Relaxed structures from a DFT study of a single Ir adatom on Ir(111) with Si in a quarter of its top layer

They can include metastable forms and reference structures, such as a clean host or a free molecule. Learned potentials proposed many of the starting structures, and made any amorphous part.

A clean slab (Ir60Si4), relaxed in r2SCAN+rVV10 with the first 32 atoms held:
64
Lattice="10.8442 0 0 5.4221 9.3913 0 0 0 22.1" pbc="T T F"
Ir 1.357 0.782 2
Ir 4.068 0.782 2
Ir 6.779 0.782 2
Ir 9.491 0.782 2
Ir 2.713 3.13 2
Ir 5.424 3.13 2
Ir 8.135 3.13 2
Ir 10.846 3.13 2
Ir 4.068 5.478 2
Ir 6.779 5.478 2
Ir 9.491 5.478 2
Ir 12.201 5.478 2
Ir 5.424 7.826 2
Ir 8.135 7.826 2
Ir 10.846 7.826 2
Ir 13.557 7.826 2
Ir 2.713 1.565 4.214
Ir 5.424 1.565 4.214
Ir 8.135 1.565 4.214
Ir 10.846 1.565 4.214
Ir 4.068 3.913 4.214
Ir 6.779 3.913 4.214
Ir 9.491 3.913 4.214
Ir 12.202 3.913 4.214
Ir 5.424 6.261 4.214
Ir 8.135 6.261 4.214
Ir 10.846 6.261 4.214
Ir 13.557 6.261 4.214
Ir 6.779 8.608 4.214
Ir 9.491 8.608 4.214
Ir 12.201 8.608 4.214
Ir 14.913 8.608 4.214
Ir 2.716 0.008 6.39
Ir 8.138 0.008 6.39
Ir 4.068 2.348 6.419
Ir 6.771 2.346 6.39
Ir 9.49 2.348 6.419
Ir 12.193 2.346 6.39
Ir 2.719 4.689 6.39
Ir 5.427 4.704 6.39
Ir 8.141 4.689 6.39
Ir 10.849 4.704 6.39
Ir 6.779 7.043 6.419
Ir 9.482 7.042 6.39
Ir 12.202 7.043 6.419
Ir 14.904 7.042 6.39
Ir 5.43 9.384 6.39
Ir 10.852 9.384 6.39
Si 1.357 0.782 8.594
Ir 4.304 0.794 8.58
Si 6.779 0.782 8.594
Ir 9.726 0.794 8.58
Ir 2.605 2.921 8.58
Ir 8.027 2.921 8.58
Ir 5.296 3.328 8.58
Ir 10.718 3.328 8.58
Si 4.068 5.478 8.594
Ir 7.015 5.49 8.58
Si 9.491 5.478 8.594
Ir 12.437 5.49 8.58
Ir 5.316 7.616 8.58
Ir 10.738 7.616 8.58
Ir 8.007 8.024 8.58
Ir 13.429 8.024 8.58

A clean slab (Ir60Si4), relaxed in PBEsol with the first 32 atoms held:
64
Lattice="10.834 0 0 5.417 9.3825 0 0 0 22.0792" pbc="T T F"
Ir 1.356 0.782 1.998
Ir 4.065 0.782 1.998
Ir 6.773 0.782 1.998
Ir 9.482 0.782 1.998
Ir 2.71 3.127 1.998
Ir 5.419 3.127 1.998
Ir 8.127 3.127 1.998
Ir 10.836 3.127 1.998
Ir 4.065 5.473 1.998
Ir 6.773 5.473 1.998
Ir 9.482 5.473 1.998
Ir 12.19 5.473 1.998
Ir 5.419 7.819 1.998
Ir 8.127 7.819 1.998
Ir 10.836 7.819 1.998
Ir 13.544 7.819 1.998
Ir 2.71 1.564 4.21
Ir 5.419 1.564 4.21
Ir 8.127 1.564 4.21
Ir 10.836 1.564 4.21
Ir 4.065 3.909 4.21
Ir 6.773 3.909 4.21
Ir 9.482 3.909 4.21
Ir 12.19 3.909 4.21
Ir 5.419 6.255 4.21
Ir 8.127 6.255 4.21
Ir 10.836 6.255 4.21
Ir 13.544 6.255 4.21
Ir 6.773 8.6 4.21
Ir 9.482 8.601 4.21
Ir 12.19 8.6 4.21
Ir 14.899 8.601 4.21
Ir 2.715 0.011 6.386
Ir 8.132 0.011 6.386
Ir 4.065 2.345 6.413
Ir 6.761 2.344 6.386
Ir 9.482 2.345 6.413
Ir 12.178 2.344 6.386
Ir 2.717 4.682 6.386
Ir 5.423 4.702 6.386
Ir 8.134 4.682 6.386
Ir 10.84 4.702 6.386
Ir 6.773 7.037 6.413
Ir 9.47 7.035 6.386
Ir 12.19 7.037 6.413
Ir 14.887 7.035 6.386
Ir 5.426 9.373 6.386
Ir 10.843 9.373 6.386
Si 1.356 0.782 8.586
Ir 4.282 0.793 8.568
Si 6.773 0.782 8.586
Ir 9.699 0.793 8.568
Ir 2.612 2.933 8.568
Ir 8.029 2.933 8.568
Ir 5.3 3.309 8.568
Ir 10.717 3.309 8.568
Si 4.065 5.473 8.586
Ir 6.99 5.485 8.568
Si 9.482 5.473 8.586
Ir 12.407 5.485 8.568
Ir 5.321 7.625 8.568
Ir 10.738 7.625 8.568
Ir 8.009 8.001 8.568
Ir 13.426 8.001 8.568

A clean slab (Ir60Si4), relaxed in RPBE with the first 32 atoms held:
64
Lattice="10.9924 0 0 5.4962 9.5197 0 0 0 22.4021" pbc="T T F"
Ir 1.376 0.793 2.027
Ir 4.124 0.793 2.027
Ir 6.872 0.793 2.027
Ir 9.62 0.793 2.027
Ir 2.75 3.173 2.027
Ir 5.498 3.173 2.027
Ir 8.246 3.173 2.027
Ir 10.994 3.173 2.027
Ir 4.124 5.553 2.027
Ir 6.872 5.553 2.027
Ir 9.62 5.553 2.027
Ir 12.368 5.553 2.027
Ir 5.498 7.933 2.027
Ir 8.246 7.933 2.027
Ir 10.994 7.933 2.027
Ir 13.742 7.933 2.027
Ir 2.75 1.586 4.271
Ir 5.498 1.586 4.271
Ir 8.246 1.586 4.271
Ir 10.994 1.586 4.271
Ir 4.124 3.966 4.271
Ir 6.872 3.966 4.271
Ir 9.62 3.966 4.271
Ir 12.368 3.966 4.271
Ir 5.498 6.346 4.271
Ir 8.246 6.346 4.271
Ir 10.994 6.346 4.271
Ir 13.742 6.346 4.271
Ir 6.872 8.726 4.271
Ir 9.62 8.726 4.271
Ir 12.368 8.726 4.271
Ir 15.116 8.726 4.271
Ir 2.754 0.009 6.473
Ir 8.25 0.009 6.473
Ir 4.124 2.38 6.506
Ir 6.862 2.378 6.473
Ir 9.62 2.38 6.506
Ir 12.358 2.378 6.473
Ir 2.756 4.752 6.473
Ir 5.502 4.769 6.473
Ir 8.252 4.752 6.473
Ir 10.998 4.769 6.473
Ir 6.872 7.14 6.506
Ir 9.61 7.138 6.473
Ir 12.368 7.14 6.506
Ir 15.106 7.138 6.473
Ir 5.504 9.512 6.473
Ir 11.001 9.512 6.473
Si 1.376 0.793 8.703
Ir 4.371 0.805 8.697
Si 6.872 0.793 8.703
Ir 9.867 0.805 8.697
Ir 2.636 2.953 8.697
Ir 8.132 2.953 8.697
Ir 5.364 3.381 8.697
Ir 10.861 3.381 8.697
Si 4.124 5.553 8.703
Ir 7.119 5.564 8.697
Si 9.62 5.553 8.703
Ir 12.616 5.564 8.697
Ir 5.384 7.713 8.697
Ir 10.881 7.713 8.697
Ir 8.113 8.141 8.697
Ir 13.609 8.141 8.697
